Relaxed structures: P42/mnm SnO2(101) on I41/amd HfSiO4(110)

2 cells of SnO2(101) on 2 of HfSiO4(110), with [10-1] along [001]; the film is strained by +4.0% and −2.4% in the plane and −0.4% along its normal. The learned potential PET-MAD placed the film on the substrate, for up to three pairs of terminations. DFT then relaxed up to 6 Å on each side of the interface, with the rest of the substrate held and the rest of the film rigid, and the same atoms of each slab alone.

The strained slab of P42/mnm SnO2(101) alone (56 O and 28 Sn atoms), relaxed in r2SCAN+rVV10:
84
Lattice="3.2248 5.0152 0 -7.7998 5.0152 0 0 0 30.72" pbc="T T F"
O -0.558 0.415 6.602
O -4.458 2.923 6.603
O 0.624 3.199 6.603
O -3.276 5.707 6.603
Sn -2.975 3.923 7.475
Sn 0.919 4.963 7.474
Sn -6.875 6.43 7.474
Sn -2.981 7.471 7.474
O -2.278 2.037 8.175
O -6.178 4.544 8.174
O -1.087 4.815 8.174
O -4.987 7.323 8.174
O 0.432 1.982 9.347
O -3.468 4.489 9.347
O 1.639 4.75 9.346
O -2.261 7.258 9.347
Sn -1.47 1.685 10.073
Sn -5.37 4.192 10.073
Sn -1.741 5.404 10.073
Sn -5.641 7.911 10.072
O -1.281 3.583 10.876
O -5.181 6.091 10.877
O -0.093 6.364 10.876
O -3.993 8.871 10.876
O -0.648 1.267 11.925
O 1.439 3.474 11.926
O -4.548 3.774 11.925
O -2.461 5.982 11.926
Sn -0.449 3.2 12.715
Sn -4.349 5.708 12.715
Sn -0.787 6.961 12.715
Sn -4.687 9.469 12.715
O -2.339 2.93 13.502
O -0.251 5.134 13.505
O -6.239 5.437 13.502
O -4.151 7.641 13.505
O 0.36 2.835 14.57
O 2.447 5.042 14.571
O -3.539 5.342 14.57
O -1.453 7.55 14.571
Sn -3.004 3.514 15.36
Sn 0.559 4.768 15.36
Sn -6.904 6.022 15.36
Sn -3.341 7.276 15.36
O -2.467 1.686 16.15
O -6.367 4.194 16.15
O -1.331 4.498 16.147
O -5.231 7.005 16.147
O 0.23 1.595 17.216
O -3.67 4.103 17.216
O 1.369 4.403 17.216
O -2.531 6.91 17.216
Sn -1.658 1.321 18.006
Sn -5.557 3.828 18.006
Sn -1.996 5.082 18.005
Sn -5.896 7.59 18.005
O -1.459 3.254 18.795
O -5.359 5.762 18.795
O -0.322 6.066 18.793
O -4.222 8.573 18.793
O -0.825 0.94 19.841
O 1.21 3.181 19.84
O -4.725 3.448 19.841
O -2.69 5.688 19.84
Sn -0.637 2.836 20.652
Sn -4.537 5.344 20.652
Sn -1.041 6.64 20.651
Sn -4.941 9.147 20.651
O -2.542 2.54 21.369
O -0.523 4.784 21.373
O -6.442 5.048 21.369
O -4.423 7.292 21.373
O 0.173 2.488 22.548
O 2.204 4.729 22.545
O -3.727 4.996 22.548
O -1.696 7.237 22.545
Sn -3.025 3.11 23.25
Sn 0.201 4.579 23.252
Sn -6.925 5.618 23.25
Sn -3.698 7.087 23.252
O -1.549 4.116 24.129
O 0.496 6.342 24.128
O -5.448 6.624 24.129
O -3.404 8.85 24.128
